Relaxed structures from a DFT study of an adlayer of Me-amd on Al-terminated θ-CuAl2(001)

They can include metastable forms and reference structures, such as a clean host or a free molecule. Learned potentials proposed many of the starting structures, and made any amorphous part.

A slab (Al64C20Cu24H45N10), relaxed in rev-vdW-DF2 with the first 48 atoms held:
163
Lattice="12.0884 0 0 0 12.0884 0 0 0 25" pbc="T T F"
Al 3.979 0.957 6
Al 10.023 0.957 6
Al 0.957 2.065 6
Al 7.001 2.065 6
Al 5.088 3.979 6
Al 11.132 3.979 6
Al 2.065 5.088 6
Al 8.11 5.088 6
Al 3.979 7.001 6
Al 10.023 7.001 6
Al 0.957 8.11 6
Al 7.001 8.11 6
Al 5.088 10.023 6
Al 11.132 10.023 6
Al 2.065 11.132 6
Al 8.11 11.132 6
Cu 0 0 7.218
Cu 6.044 0 7.218
Cu 3.022 3.022 7.218
Cu 9.066 3.022 7.218
Cu 0 6.044 7.218
Cu 6.044 6.044 7.218
Cu 3.022 9.066 7.218
Cu 9.066 9.066 7.218
Al 2.065 0.957 8.435
Al 8.11 0.957 8.435
Al 5.088 2.065 8.435
Al 11.132 2.065 8.435
Al 0.957 3.979 8.435
Al 7.001 3.979 8.435
Al 3.979 5.088 8.435
Al 10.023 5.088 8.435
Al 2.065 7.001 8.435
Al 8.11 7.001 8.435
Al 5.088 8.11 8.435
Al 11.132 8.11 8.435
Al 0.957 10.023 8.435
Al 7.001 10.023 8.435
Al 3.979 11.132 8.435
Al 10.023 11.132 8.435
Cu 0 0 9.653
Cu 6.044 0 9.653
Cu 3.022 3.022 9.653
Cu 9.066 3.022 9.653
Cu 0 6.044 9.653
Cu 6.044 6.044 9.653
Cu 3.022 9.066 9.653
Cu 9.066 9.066 9.653
Al 10.045 0.949 10.804
Al 0.945 2.086 10.767
Al 5.097 3.949 10.812
Al 11.134 3.99 10.769
Al 2.036 5.112 10.8
Al 3.952 7.003 10.792
Al 9.971 6.969 10.784
Al 0.934 8.12 10.766
Al 6.971 8.081 10.778
Al 5.077 10.018 10.777
Al 11.105 10.019 10.778
Al 8.135 11.135 10.761
Al 2.131 11.18 10.842
Al 4.019 1.007 10.907
Al 6.985 2.063 10.88
Al 8.051 5.048 10.88
Cu 2.946 3.047 12.135
Cu 9.06 2.975 12.137
Cu 6.001 6.035 12.145
Cu 12.039 6.134 12.136
Cu 9.022 8.981 12.128
Cu 0.019 0.027 12.171
Cu 6.011 0.038 12.214
Cu 3 9.051 12.192
Al 3.804 5.231 12.925
Al 0.739 9.825 12.868
Al 6.885 9.82 12.889
Al 8.361 0.683 12.974
Al 11.392 2.344 12.998
Al 9.909 5.178 12.959
Al 2.197 0.88 13.095
Al 7.038 4.03 13.347
Al 7.938 6.991 13.341
Al 4.953 2.229 13.422
Al 1.112 4.338 13.437
Al 1.867 7.118 13.352
Al 4.89 7.909 13.39
Al 10.885 8.004 13.392
Al 10.172 10.832 13.381
Al 4.386 10.692 13.466
N 2.41 0.67 15.037
H 0.769 11.462 14.958
H 8.014 2.356 15.197
N 7.735 4.433 15.188
H 5.756 0.147 15.331
N 4.192 2.156 15.305
N 7.684 6.768 15.292
N 1.636 7.051 15.31
N 10.637 8.211 15.342
H 2.105 9.075 15.302
N 10.323 10.534 15.325
H 10.254 0.535 15.435
N 1.237 4.747 15.374
H 4.26 5.959 15.42
N 4.659 8.007 15.362
N 4.876 10.333 15.355
H 10.987 6.155 15.467
H 7.511 8.842 15.458
H 0.891 2.698 15.583
H 5.413 3.814 15.628
C 1.452 11.887 15.709
C 3.258 1.354 15.825
C 8.189 3.216 15.864
C 7.748 5.572 15.899
C 1.441 5.919 15.998
C 1.74 8.324 16.015
C 4.79 9.164 16.021
C 10.465 9.377 15.987
C 5.655 11.387 16.019
H 9.277 3.25 16.063
C 4.551 6.762 16.116
C 10.758 6.996 16.138
C 7.622 7.967 16.118
C 10.131 11.758 16.105
C 4.835 3.093 16.222
C 0.92 3.595 16.216
H 6.681 11.034 16.244
H 1.945 11.053 16.237
H 0.835 0.356 16.436
H 0.761 8.669 16.383
H 9.11 11.823 16.529
H 5.506 6.469 16.579
H 12.009 3.691 16.687
H 9.83 6.749 16.668
H 8.525 8.115 16.721
H 7.664 3.013 16.812
H 4.096 3.66 16.817
H 6.776 7.944 16.812
H 5.54 2.601 16.919
H 3.793 6.806 16.909
H 11.553 7.072 16.89
H 2.439 8.306 16.864
H 10.857 11.86 16.928
H 1.662 3.442 17.014
H 5.207 11.748 16.958
C 3.143 1.161 17.324
C 7.856 5.464 17.409
C 1.458 5.913 17.515
C 4.865 9.218 17.536
C 10.452 9.429 17.503
H 3.122 0.087 17.559
H 2.205 1.579 17.719
H 8.804 4.986 17.701
H 7.048 4.826 17.802
H 3.975 1.613 17.87
H 2.326 5.337 17.879
H 0.564 5.418 17.918
H 7.797 6.434 17.911
H 1.513 6.917 17.944
H 5.845 9.587 17.877
H 4.112 9.925 17.92
H 11.364 9.927 17.874
H 9.599 10.021 17.865
H 4.695 8.244 18.006
H 10.402 8.44 17.966

A slab (Al64C20Cu24H45N10), relaxed in rev-vdW-DF2 with the first 48 atoms held:
163
Lattice="12.0884 0 0 0 12.0884 0 0 0 25" pbc="T T F"
Al 3.979 0.957 6
Al 10.023 0.957 6
Al 0.957 2.065 6
Al 7.001 2.065 6
Al 5.088 3.979 6
Al 11.132 3.979 6
Al 2.065 5.088 6
Al 8.11 5.088 6
Al 3.979 7.001 6
Al 10.023 7.001 6
Al 0.957 8.11 6
Al 7.001 8.11 6
Al 5.088 10.023 6
Al 11.132 10.023 6
Al 2.065 11.132 6
Al 8.11 11.132 6
Cu 0 0 7.218
Cu 6.044 0 7.218
Cu 3.022 3.022 7.218
Cu 9.066 3.022 7.218
Cu 0 6.044 7.218
Cu 6.044 6.044 7.218
Cu 3.022 9.066 7.218
Cu 9.066 9.066 7.218
Al 2.065 0.957 8.435
Al 8.11 0.957 8.435
Al 5.088 2.065 8.435
Al 11.132 2.065 8.435
Al 0.957 3.979 8.435
Al 7.001 3.979 8.435
Al 3.979 5.088 8.435
Al 10.023 5.088 8.435
Al 2.065 7.001 8.435
Al 8.11 7.001 8.435
Al 5.088 8.11 8.435
Al 11.132 8.11 8.435
Al 0.957 10.023 8.435
Al 7.001 10.023 8.435
Al 3.979 11.132 8.435
Al 10.023 11.132 8.435
Cu 0 0 9.653
Cu 6.044 0 9.653
Cu 3.022 3.022 9.653
Cu 9.066 3.022 9.653
Cu 0 6.044 9.653
Cu 6.044 6.044 9.653
Cu 3.022 9.066 9.653
Cu 9.066 9.066 9.653
Al 3.92 0.937 10.731
Al 8.163 5.1 10.748
Al 8.142 11.132 10.748
Al 10.048 0.942 10.788
Al 0.911 2.096 10.766
Al 6.988 2.082 10.847
Al 11.164 3.947 10.753
Al 2.038 5.109 10.791
Al 3.952 7.006 10.75
Al 5.073 3.956 10.867
Al 10.081 7.039 10.859
Al 0.949 8.136 10.852
Al 6.981 8.134 10.869
Al 5.105 10.003 10.865
Al 11.144 9.997 10.853
Al 2.007 11.092 10.872
Cu 6.056 0.071 12.102
Cu 9.084 2.939 12.1
Cu 2.945 3.122 12.108
Cu 6.032 5.981 12.099
Cu 0.059 6.065 12.144
Cu 9.076 9.045 12.236
Cu 3.026 9.095 12.246
Cu 12.032 12.07 12.15
Al 8.367 0.675 12.947
Al 3.709 5.37 12.95
Al 8.211 6.813 12.936
Al 1.999 1.042 13.003
Al 7.024 3.915 13.049
Al 10.101 4.99 12.997
Al 3.895 11.321 12.952
Al 4.891 2.04 13.137
Al 7.01 10.156 13.141
Al 5.07 7.95 13.18
Al 11.084 2.036 13.299
Al 0.888 3.945 13.274
Al 11.126 8.011 13.378
Al 0.954 10.1 13.364
Al 1.808 7.263 13.464
Al 10.282 10.87 13.469
H 6.16 0.129 15.008
N 6.999 3.619 15.006
N 6.387 10.15 15.029
N 5.044 2.366 15.081
H 5.539 5.848 15.12
N 5.751 7.927 15.064
N 11.096 2.27 15.286
N 0.866 3.71 15.267
H 8.17 5.305 15.266
N 11.167 7.471 15.308
N 0.937 10.641 15.288
H 9.444 1.01 15.445
H 3.034 1.888 15.351
H 2.73 4.646 15.395
H 9.081 7.441 15.409
N 1.411 7.485 15.389
H 3.027 10.649 15.371
N 10.694 10.64 15.39
H 9.055 3.814 15.511
H 3.386 8.116 15.586
H 8.721 10.01 15.599
C 6.108 2.904 15.693
C 8.083 4.3 15.699
C 6.123 9.032 15.716
C 6.322 11.421 15.747
C 5.766 6.671 15.812
C 3.977 1.831 15.917
C 11.999 3.034 15.923
C 9.943 7.162 16.034
C 0.221 7.388 16
C 11.891 10.725 15.99
C 2.172 10.912 16.011
C 10.109 1.581 16.11
C 1.903 4.36 16.065
H 4.138 0.774 16.175
H 9.869 6.081 16.246
C 2.598 7.673 16.211
C 9.53 10.4 16.232
H 6.755 6.482 16.257
H 7.248 11.66 16.295
H 2.258 11.982 16.258
H 1.537 5.276 16.543
H 5.482 11.429 16.461
H 2.986 6.72 16.611
H 5.023 6.657 16.627
H 9.48 2.271 16.698
H 9.163 11.319 16.724
H 10.577 0.881 16.817
H 3.846 2.403 16.847
H 2.312 3.701 16.845
H 7.92 4.407 16.782
H 9.855 7.697 16.994
H 9.724 9.657 17.019
H 2.261 10.341 16.95
H 2.426 8.354 17.059
C 6.303 2.678 17.18
C 6.259 8.996 17.221
H 7.367 2.553 17.414
C 11.909 3.124 17.433
H 5.78 1.775 17.512
C 0.143 7.145 17.496
H 6.955 8.194 17.512
C 11.983 10.944 17.488
H 6.641 9.938 17.625
H 10.874 3.34 17.737
H 11.623 6.25 17.697
H 5.293 8.768 17.703
H 0.507 11.835 17.696
H 5.926 3.526 17.777
H 0.466 3.9 17.85
H 0.091 2.164 17.903
H 1.126 6.992 17.95
H 11.739 7.98 18.018
H 0.393 10.101 17.993
H 11.005 11.088 17.954

A slab (Al64C20Cu24H45N10), relaxed in rev-vdW-DF2 with the first 48 atoms held:
163
Lattice="12.0884 0 0 0 12.0884 0 0 0 25" pbc="T T F"
Al 3.979 0.957 6
Al 10.023 0.957 6
Al 0.957 2.065 6
Al 7.001 2.065 6
Al 5.088 3.979 6
Al 11.132 3.979 6
Al 2.065 5.088 6
Al 8.11 5.088 6
Al 3.979 7.001 6
Al 10.023 7.001 6
Al 0.957 8.11 6
Al 7.001 8.11 6
Al 5.088 10.023 6
Al 11.132 10.023 6
Al 2.065 11.132 6
Al 8.11 11.132 6
Cu 0 0 7.218
Cu 6.044 0 7.218
Cu 3.022 3.022 7.218
Cu 9.066 3.022 7.218
Cu 0 6.044 7.218
Cu 6.044 6.044 7.218
Cu 3.022 9.066 7.218
Cu 9.066 9.066 7.218
Al 2.065 0.957 8.435
Al 8.11 0.957 8.435
Al 5.088 2.065 8.435
Al 11.132 2.065 8.435
Al 0.957 3.979 8.435
Al 7.001 3.979 8.435
Al 3.979 5.088 8.435
Al 10.023 5.088 8.435
Al 2.065 7.001 8.435
Al 8.11 7.001 8.435
Al 5.088 8.11 8.435
Al 11.132 8.11 8.435
Al 0.957 10.023 8.435
Al 7.001 10.023 8.435
Al 3.979 11.132 8.435
Al 10.023 11.132 8.435
Cu 0 0 9.653
Cu 6.044 0 9.653
Cu 3.022 3.022 9.653
Cu 9.066 3.022 9.653
Cu 0 6.044 9.653
Cu 6.044 6.044 9.653
Cu 3.022 9.066 9.653
Cu 9.066 9.066 9.653
Al 0.889 2.095 10.747
Al 5.128 3.964 10.73
Al 8.114 11.157 10.738
Al 3.906 0.853 10.751
Al 10.003 0.981 10.798
Al 7.023 2.063 10.8
Al 2.118 5.113 10.8
Al 8.117 5.095 10.85
Al 1.011 8.087 10.829
Al 5.106 9.967 10.811
Al 11.165 10.015 10.772
Al 11.069 4.025 10.866
Al 4.04 6.985 10.884
Al 10.002 6.984 10.855
Al 7.046 8.049 10.911
Al 2.024 11.05 10.858
Cu 3.018 2.973 12.043
Cu 9.125 9.07 12.118
Cu 5.996 12.068 12.147
Cu 12.016 0 12.159
Cu 9.035 3.059 12.157
Cu 6.123 6.007 12.243
Cu 12.067 6.069 12.151
Cu 3.08 8.948 12.247
Al 5.204 2.165 12.83
Al 2.117 0.876 12.937
Al 0.863 3.847 12.914
Al 11.402 8.382 12.966
Al 6.949 9.964 12.955
Al 9.727 11.368 12.964
Al 2.27 6.691 13.088
Al 11.02 2.046 13.261
Al 4.239 4.72 13.296
Al 3.989 11.018 13.296
Al 7.897 1.236 13.443
Al 7.137 4.05 13.409
Al 10.083 4.982 13.441
Al 8.142 7.104 13.436
Al 5.168 8.017 13.393
Al 1.219 10.224 13.457
N 2.11 6.194 15.006
H 12.043 0.38 15.137
N 3.572 4.382 15.132
H 9.757 8.661 15.112
N 11.016 2.182 15.207
H 1.173 8.031 15.201
N 7.78 7.988 15.242
H 5.721 11.894 15.176
N 3.822 11.063 15.267
N 7.725 1.561 15.397
H 4.805 2.711 15.366
N 7.131 3.825 15.374
N 10.408 4.435 15.355
H 6.16 5.665 15.401
N 5.448 7.939 15.364
N 1.574 10.436 15.406
H 8.162 11.616 15.546
H 3.08 2.35 15.569
C 2.556 5.098 15.629
H 10.132 6.465 15.644
H 3.401 8.207 15.578
H 11.622 10.054 15.649
H 0.167 6.687 15.733
C 1.197 7.068 15.727
C 3.865 3.105 15.778
C 11.63 1.059 15.896
C 10.693 3.26 15.929
C 8.956 8.602 15.866
C 5.001 11.582 15.944
C 7.4 2.695 16.039
C 6.644 8.052 15.955
C 2.725 10.815 15.988
C 6.562 4.943 16.122
C 8.038 0.392 16.216
C 4.266 7.998 16.214
H 8.749 9.635 16.196
C 10.143 5.553 16.25
C 0.425 10.186 16.281
H 10.913 0.48 16.502
H 4.784 0.376 16.573
H 0.378 1.37 16.551
H 5.492 10.815 16.57
H 7.309 5.472 16.738
H 9.159 5.484 16.746
H 4.084 7.038 16.735
H 9.347 8.043 16.735
H 8.986 0.509 16.768
H 1.651 3.566 16.821
H 5.73 4.639 16.778
H 1.527 7.257 16.765
H 7.249 0.153 16.948
H 3.984 3.2 16.872
C 1.901 4.633 16.907
H 0.543 9.267 16.881
H 10.909 5.67 17.037
H 4.33 8.796 16.969
H 0.233 11.012 16.98
H 0.982 5.184 17.121
C 10.684 3.144 17.441
C 7.267 2.677 17.547
C 6.72 8.259 17.455
C 2.75 11.001 17.489
H 6.596 9.322 17.73
H 10.487 2.114 17.759
H 6.263 2.317 17.837
H 2.58 4.741 17.77
H 7.688 7.933 17.849
H 2.271 11.958 17.764
H 11.652 3.439 17.877
H 9.918 3.79 17.884
H 3.768 11.011 17.891
H 7.997 2.007 18.011
H 7.395 3.675 17.98
H 5.934 7.694 17.971
H 2.191 10.204 17.996

A slab (Al64C20Cu24H45N10), relaxed in rev-vdW-DF2 with the first 48 atoms held:
163
Lattice="12.0884 0 0 0 12.0884 0 0 0 25" pbc="T T F"
Al 3.979 0.957 6
Al 10.023 0.957 6
Al 0.957 2.065 6
Al 7.001 2.065 6
Al 5.088 3.979 6
Al 11.132 3.979 6
Al 2.065 5.088 6
Al 8.11 5.088 6
Al 3.979 7.001 6
Al 10.023 7.001 6
Al 0.957 8.11 6
Al 7.001 8.11 6
Al 5.088 10.023 6
Al 11.132 10.023 6
Al 2.065 11.132 6
Al 8.11 11.132 6
Cu 0 0 7.218
Cu 6.044 0 7.218
Cu 3.022 3.022 7.218
Cu 9.066 3.022 7.218
Cu 0 6.044 7.218
Cu 6.044 6.044 7.218
Cu 3.022 9.066 7.218
Cu 9.066 9.066 7.218
Al 2.065 0.957 8.435
Al 8.11 0.957 8.435
Al 5.088 2.065 8.435
Al 11.132 2.065 8.435
Al 0.957 3.979 8.435
Al 7.001 3.979 8.435
Al 3.979 5.088 8.435
Al 10.023 5.088 8.435
Al 2.065 7.001 8.435
Al 8.11 7.001 8.435
Al 5.088 8.11 8.435
Al 11.132 8.11 8.435
Al 0.957 10.023 8.435
Al 7.001 10.023 8.435
Al 3.979 11.132 8.435
Al 10.023 11.132 8.435
Cu 0 0 9.653
Cu 6.044 0 9.653
Cu 3.022 3.022 9.653
Cu 9.066 3.022 9.653
Cu 0 6.044 9.653
Cu 6.044 6.044 9.653
Cu 3.022 9.066 9.653
Cu 9.066 9.066 9.653
Al 3.922 0.945 10.746
Al 8.165 5.108 10.732
Al 8.139 11.132 10.743
Al 10.051 0.938 10.79
Al 0.922 2.096 10.755
Al 11.174 3.948 10.765
Al 2.039 5.104 10.79
Al 3.949 7.006 10.755
Al 7.007 2.097 10.861
Al 5.092 3.972 10.854
Al 10.08 7.04 10.872
Al 0.945 8.136 10.852
Al 6.986 8.134 10.865
Al 5.109 10.003 10.868
Al 11.14 9.996 10.852
Al 2.006 11.093 10.86
Cu 6.052 0.079 12.092
Cu 9.13 2.926 12.107
Cu 2.989 3.108 12.102
Cu 6.025 5.989 12.108
Cu 0.051 6.061 12.147
Cu 12.026 12.065 12.147
Cu 9.067 9.035 12.246
Cu 3.018 9.087 12.236
Al 8.378 0.68 12.944
Al 3.881 11.321 12.936
Al 1.987 1.05 13
Al 10.085 5 13.002
Al 3.716 5.372 12.951
Al 8.191 6.812 12.955
Al 5.046 2.137 13.051
Al 7.183 4.014 13.135
Al 5.106 8.012 13.146
Al 7.046 10.216 13.174
Al 11.184 2.089 13.269
Al 0.985 4.001 13.303
Al 11.138 8.028 13.367
Al 0.967 10.116 13.372
Al 1.808 7.253 13.459
Al 10.283 10.86 13.471
H 6.312 0.246 15.022
N 5.067 2.444 15.008
N 5.741 8.028 15.042
N 7.026 3.691 15.077
H 5.643 5.944 15.073
N 6.375 10.252 15.05
H 3.932 0.738 15.308
N 11.181 2.321 15.258
N 0.942 3.774 15.294
H 9.048 4.109 15.349
N 11.169 7.484 15.293
N 0.938 10.65 15.301
H 9.535 1.046 15.371
N 1.41 7.484 15.381
H 9.08 7.462 15.383
N 10.694 10.638 15.396
H 3.026 10.668 15.393
H 3.011 2.218 15.499
H 2.768 4.771 15.456
H 3.376 8.141 15.573
H 8.708 10.048 15.607
C 3.99 1.758 15.709
C 5.958 3.164 15.691
C 6.066 9.137 15.719
C 5.776 6.772 15.783
C 6.33 11.527 15.767
C 12.073 3.071 15.923
C 8.104 4.208 15.909
C 9.939 7.191 16.015
C 0.218 7.396 15.989
C 11.889 10.727 16
C 2.168 10.935 16.028
C 10.196 1.598 16.055
C 1.969 4.404 16.12
H 7.98 5.275 16.144
H 9.861 6.114 16.239
C 2.59 7.703 16.204
C 9.521 10.437 16.236
H 6.746 6.643 16.29
H 2.249 12.01 16.268
H 5.421 11.607 16.385
H 7.208 11.689 16.413
H 4.988 6.703 16.551
H 2.987 6.766 16.632
H 10.669 0.875 16.734
H 9.564 2.262 16.664
H 1.582 5.265 16.679
H 9.168 11.375 16.701
H 4.143 1.688 16.797
H 2.42 3.702 16.842
H 8.208 3.654 16.854
H 9.849 7.74 16.967
H 2.405 8.402 17.034
H 9.694 9.708 17.042
H 2.258 10.375 16.973
C 5.753 3.416 17.173
C 6.112 9.093 17.228
C 11.975 3.11 17.435
H 4.688 3.557 17.392
H 6.283 4.319 17.494
C 0.134 7.16 17.485
C 11.976 10.944 17.499
H 6.899 8.392 17.554
H 5.162 8.719 17.644
H 10.941 3.327 17.741
H 11.629 6.254 17.685
H 6.33 10.069 17.668
H 0.507 11.829 17.713
H 6.113 2.575 17.789
H 0.142 2.129 17.87
H 0.54 3.861 17.884
H 1.115 7.03 17.948
H 11.709 7.987 18
H 0.376 10.095 18.003
H 10.998 11.097 17.962

A slab (Al64C24Cu24H54N12), relaxed in rev-vdW-DF2 with the first 48 atoms held:
178
Lattice="12.0884 0 0 0 12.0884 0 0 0 25" pbc="T T F"
Al 3.979 0.957 6
Al 10.023 0.957 6
Al 0.957 2.065 6
Al 7.001 2.065 6
Al 5.088 3.979 6
Al 11.132 3.979 6
Al 2.065 5.088 6
Al 8.11 5.088 6
Al 3.979 7.001 6
Al 10.023 7.001 6
Al 0.957 8.11 6
Al 7.001 8.11 6
Al 5.088 10.023 6
Al 11.132 10.023 6
Al 2.065 11.132 6
Al 8.11 11.132 6
Cu 0 0 7.218
Cu 6.044 0 7.218
Cu 3.022 3.022 7.218
Cu 9.066 3.022 7.218
Cu 0 6.044 7.218
Cu 6.044 6.044 7.218
Cu 3.022 9.066 7.218
Cu 9.066 9.066 7.218
Al 2.065 0.957 8.435
Al 8.11 0.957 8.435
Al 5.088 2.065 8.435
Al 11.132 2.065 8.435
Al 0.957 3.979 8.435
Al 7.001 3.979 8.435
Al 3.979 5.088 8.435
Al 10.023 5.088 8.435
Al 2.065 7.001 8.435
Al 8.11 7.001 8.435
Al 5.088 8.11 8.435
Al 11.132 8.11 8.435
Al 0.957 10.023 8.435
Al 7.001 10.023 8.435
Al 3.979 11.132 8.435
Al 10.023 11.132 8.435
Cu 0 0 9.653
Cu 6.044 0 9.653
Cu 3.022 3.022 9.653
Cu 9.066 3.022 9.653
Cu 0 6.044 9.653
Cu 6.044 6.044 9.653
Cu 3.022 9.066 9.653
Cu 9.066 9.066 9.653
Al 3.902 6.968 10.738
Al 9.946 6.968 10.738
Al 0.895 8.127 10.735
Al 6.939 8.127 10.735
Al 5.11 3.933 10.796
Al 11.155 3.933 10.796
Al 1.987 5.045 10.829
Al 8.031 5.045 10.828
Al 5.042 10.064 10.776
Al 11.086 10.064 10.776
Al 2.14 11.21 10.812
Al 8.184 11.21 10.812
Al 4.059 1.013 10.906
Al 10.103 1.013 10.906
Al 0.964 2.045 10.923
Al 7.008 2.045 10.923
Cu 5.982 6.063 12.086
Cu 12.026 6.063 12.086
Cu 2.985 9.061 12.123
Cu 9.029 9.061 12.123
Cu 2.987 3.007 12.187
Cu 9.031 3.007 12.187
Cu 0.033 0.083 12.321
Cu 6.077 0.083 12.321
Al 0.765 9.831 12.822
Al 6.809 9.831 12.823
Al 3.782 5.223 12.872
Al 9.825 5.223 12.871
Al 8.46 0.75 13.184
Al 2.415 0.75 13.184
Al 1.866 7.123 13.231
Al 7.91 7.123 13.231
Al 4.853 7.884 13.273
Al 10.897 7.883 13.272
Al 5.063 2.276 13.485
Al 11.109 2.276 13.484
Al 1.027 4.271 13.453
Al 7.069 4.271 13.453
Al 4.333 10.609 13.579
Al 10.377 10.608 13.579
H 0.843 11.629 15.031
H 6.889 11.63 15.032
H 5.205 5.701 15.086
H 11.251 5.699 15.084
H 2.209 9.274 15.114
H 8.254 9.272 15.116
N 2.509 0.774 15.166
N 8.555 0.773 15.166
N 1.559 7.302 15.156
N 7.603 7.3 15.157
N 4.601 7.689 15.203
N 10.645 7.686 15.202
N 1.469 4.992 15.314
N 7.512 4.99 15.313
N 4.399 2.104 15.41
N 10.446 2.103 15.409
N 4.525 9.991 15.506
N 10.569 9.988 15.506
H 1.807 2.975 15.606
H 7.849 2.972 15.603
H 5.753 3.62 15.764
H 11.801 3.618 15.761
H 3.617 5.922 15.819
H 9.661 5.918 15.813
C 4.626 6.346 15.757
C 10.67 6.343 15.755
C 1.595 8.626 15.752
C 7.639 8.623 15.753
H 0.598 9.079 15.798
H 6.642 9.078 15.798
C 1.479 12.07 15.813
C 7.525 12.071 15.813
C 3.377 1.427 15.944
C 9.424 1.426 15.943
C 1.502 6.206 15.902
C 7.547 6.204 15.902
C 4.524 8.74 16.01
C 10.568 8.737 16.009
H 4.936 11.966 15.975
H 10.978 11.963 15.976
C 1.939 3.913 16.155
C 7.983 3.91 16.152
C 5.197 2.879 16.343
C 11.243 2.879 16.342
H 3.006 4.04 16.382
H 9.05 4.035 16.377
H 1.89 11.242 16.419
H 7.936 11.243 16.419
H 0.835 0.597 16.459
H 6.882 0.598 16.459
C 4.742 11.028 16.496
C 10.785 11.025 16.497
H 5.095 6.291 16.748
H 11.137 6.287 16.747
H 2.038 8.64 16.757
H 8.082 8.637 16.759
H 5.919 2.257 16.904
H 11.964 2.257 16.904
H 4.599 3.429 17.091
H 10.646 3.43 17.088
H 1.399 3.82 17.113
H 7.445 3.816 17.111
H 5.614 10.82 17.143
H 11.657 10.817 17.144
H 3.873 11.162 17.158
H 9.915 11.158 17.159
C 1.5 6.274 17.42
C 7.547 6.27 17.42
C 3.224 1.413 17.457
C 9.272 1.413 17.456
C 4.472 8.562 17.515
C 10.517 8.559 17.515
H 2.513 0.657 17.802
H 8.56 0.658 17.801
H 2.871 2.386 17.826
H 8.921 2.387 17.826
H 6.83 5.55 17.838
H 0.782 5.553 17.837
H 2.486 6.014 17.838
H 8.534 6.008 17.836
H 1.229 7.268 17.788
H 7.278 7.263 17.79
H 4.087 7.58 17.799
H 10.134 7.575 17.799
H 4.19 1.224 17.946
H 10.238 1.222 17.944
H 5.476 8.671 17.96
H 11.52 8.672 17.96
H 3.835 9.323 17.984
H 9.877 9.317 17.984
